Cu4CdSi2S7 (C2)

Cu4CdSi2S7 was derived from Cu4MnSi2S7 (C2; itself a constructed crystal) by replacing Mn by Cd.

The geometry is from HSE06 (our DFT code, 420 eV cutoff) under symmetry constraints. Single-point runs followed with G0W0@r2SCAN (VASP). Values from r2SCAN (our DFT code) follow a separate relaxation.

Computing times, on virtual CPUs of a shared AMD EPYC server
Method | k-points | One run
HSE06 (our DFT code) | 6×6×3 | 76 s on 6 CPUs
HSE06 (VASP) | 3×3×2 | not given
r2SCAN (our DFT code) | 6×6×3 | 2.4 min on 1 CPU
TASK (VASP) | 6×6×3 | not given
mBJ (VASP) | 6×6×3 | not given
PBE0-1/3 (our DFT code) | 3×3×2 | 1.9 min on 1 CPU
G0W0@r2SCAN (VASP) | 3×3×2 | not given
evGW@r2SCAN (VASP) | 2×2×1 | not given
One run is the wall time to compute the 14-atom cell from scratch, at fixed geometry with those k-points, plus any analysis of its bands, orbitals and charges, which differs between methods. Semilocal runs correct the energies, forces and stresses of HSE06 (VASP) for a coarse k-mesh, and a single run's time leaves them out.

The G0W0@r2SCAN gap is rough, as its basis and k-mesh aren't fully converged. The formation energy's elemental references include the S8 molecule.

Property | HSE06 | G0W0@r2SCAN | r2SCAN
Band gap (eV) | 2.46 | 1.93 | 1.56
Formation energy (eV/atom) | −0.628 | n/a | −0.619
Volume per atom (Å³) | 18.74 | n/a | 18.35
Harmonic-mean electron mass (m_e) | n/a | n/a | 0.229

In HSE06 the gap is direct; the valence edge is mainly Cu d and S p. evGW@r2SCAN tends to overestimate gaps. The self-consistent evGW@r2SCAN in the program VASP gives a band gap of 2.21 eV. PBE0-1/3 typically makes a semiconductor's gap 1.1 eV too wide. The hybrid PBE0-1/3 in our DFT code disagrees on the band gap, giving 3.84 eV.

At 0 K, the machine-learned potential MACE-MPA-0 finds no imaginary vibration in a supercell of 56 atoms.

data_Cu4CdSi2S7
_symmetry_space_group_name_H-M 'C2'
_symmetry_Int_Tables_number 5
_cell_length_a 11.631
_cell_length_b 5.439
_cell_length_c 8.422
_cell_angle_alpha 90
_cell_angle_beta 100.03
_cell_angle_gamma 90
loop_
_atom_site_label
_atom_site_fract_x
_atom_site_fract_y
_atom_site_fract_z
Si1 0.4226 0.0201 0.2921
S1 0 0.2817 0.5
S2 0.0647 0.7266 0.2349
S3 0.349 0.7866 0.097
S4 0.2855 0.2344 0.3517
Cd1 0 0.016 0
Cu1 0.3582 0.4978 0.56
Cu2 0.2099 0.4986 0.1454